Relaxed structures: Ge0.875Sn0.125/Si0.875Sn0.125 on Si0.03Ge0.97(001)

Each layer is strained to the substrate's lattice, and an alloy is one quasirandom cell.

Bulk Si0.875Sn0.125, strained in its (001) plane (28 Si and 4 Sn atoms), relaxed in r2SCAN+rVV10:
32
Lattice="7.9818 0 0 0 7.9818 0 0 0 11.0081" pbc="T T T"
Si 0.022 0 0.689
Si 0.043 4.003 0.713
Si 3.955 4.085 0.839
Si 3.971 7.894 0.813
Si 1.961 4.003 2.091
Si 6.025 4.026 2.069
Si 6.024 7.944 2.065
Si 1.96 7.965 2.091
Si 1.881 2.009 3.32
Si 6.103 1.992 3.346
Si 1.973 5.962 3.44
Si 6.009 5.985 3.467
Si 0.04 2.009 4.755
Sn 3.958 2.005 4.766
Si 0.021 5.968 4.782
Si 3.968 5.958 4.797
Si 0.131 7.973 6.038
Si 0.025 3.998 6.133
Si 3.845 7.867 6.17
Si 3.976 4.08 6.263
Sn 6.018 0.069 7.47
Si 6.029 3.937 7.471
Si 1.961 4.023 7.569
Si 1.945 7.943 7.563
Si 1.884 1.995 8.842
Si 6.113 2.123 8.932
Si 1.965 5.982 8.979
Sn 5.991 5.884 9.086
Si 0.029 2.023 10.332
Sn 3.977 2.016 10.336
Si 0.131 5.978 10.444
Si 3.844 5.974 10.459

A superlattice of the two layers (43 Ge, 43 Si and 10 Sn atoms), relaxed in r2SCAN:
96
Lattice="7.9818 0 0 0 7.9818 0 0 0 34.0882" pbc="T T T"
Ge 7.957 4.016 0.655
Ge 7.964 7.959 0.683
Ge 4.013 4.118 0.78
Ge 4.007 7.857 0.81
Ge 1.958 4.037 2.103
Ge 6.023 4.031 2.185
Ge 1.959 7.935 2.156
Ge 6.024 7.938 2.198
Ge 1.916 2.022 3.468
Ge 6.07 1.996 3.563
Ge 1.972 5.955 3.626
Ge 6.01 5.981 3.685
Ge 0.051 2.018 5.028
Sn 3.947 2.012 5.046
Ge 0.025 5.965 5.09
Ge 3.966 5.956 5.092
Ge 0.104 0.005 6.442
Ge 0.027 3.988 6.534
Ge 3.867 7.903 6.548
Ge 3.973 4.051 6.64
Sn 6.01 0.054 7.964
Ge 6.024 3.96 7.981
Ge 1.95 7.946 8.048
Ge 1.966 4.018 8.061
Ge 1.917 1.991 9.443
Ge 6.08 2.092 9.518
Ge 1.971 5.982 9.563
Sn 5.986 5.915 9.653
Ge 0.029 2.018 11.01
Sn 3.976 2.011 11.016
Ge 0.105 5.972 11.115
Ge 3.869 5.968 11.133
Ge 0.025 0.007 12.475
Ge 0.049 3.988 12.514
Ge 3.944 4.044 12.618
Ge 3.966 7.924 12.58
Ge 6.017 4.017 13.941
Ge 6.018 7.951 13.929
Ge 1.963 3.992 14.035
Ge 1.963 7.978 13.989
Ge 6.075 1.987 15.322
Ge 1.907 1.982 15.407
Ge 6.002 5.99 15.411
Ge 1.981 5.996 15.453
Sn 4.016 1.983 16.889
Ge 7.957 1.982 16.889
Ge 4.008 5.992 16.881
Ge 7.965 5.991 16.86
Si 7.961 4.02 18.234
Si 4.016 4.083 18.341
Si 7.968 7.942 18.262
Si 4.008 7.882 18.369
Si 1.965 4.03 19.556
Si 6.023 4.024 19.648
Si 1.965 7.93 19.612
Si 6.022 7.937 19.659
Si 1.883 2.017 20.807
Si 6.107 1.991 20.922
Si 1.981 5.946 20.982
Si 6.006 5.978 21.049
Si 0.063 2.012 22.296
Sn 3.94 2.008 22.307
Si 0.032 5.961 22.34
Si 3.963 5.95 22.366
Si 0.144 7.973 23.593
Si 0.035 3.993 23.696
Si 3.84 7.872 23.727
Si 3.973 4.073 23.829
Sn 6.022 0.071 25.033
Si 6.033 3.933 25.038
Si 1.963 4.022 25.141
Si 1.948 7.943 25.132
Si 1.886 1.996 26.414
Si 6.115 2.125 26.511
Si 1.967 5.981 26.554
Sn 5.994 5.882 26.666
Si 0.038 2.029 27.911
Sn 3.972 2.022 27.917
Si 0.142 5.976 28.031
Si 3.838 5.971 28.046
Si 0.031 0.007 29.276
Si 0.06 4.001 29.322
Si 3.938 4.083 29.449
Si 3.962 7.899 29.402
Si 6.025 4.03 30.648
Si 6.024 7.95 30.633
Si 1.958 0 30.7
Si 1.959 3.998 30.756
Si 6.1 1.993 31.913
Si 1.882 1.986 32.009
Si 6.011 5.996 32.031
Si 1.973 6.002 32.076
Sn 4.018 1.987 33.406
Si 7.955 1.988 33.385
Si 4.006 5.999 33.386
Si 7.967 5.998 33.38
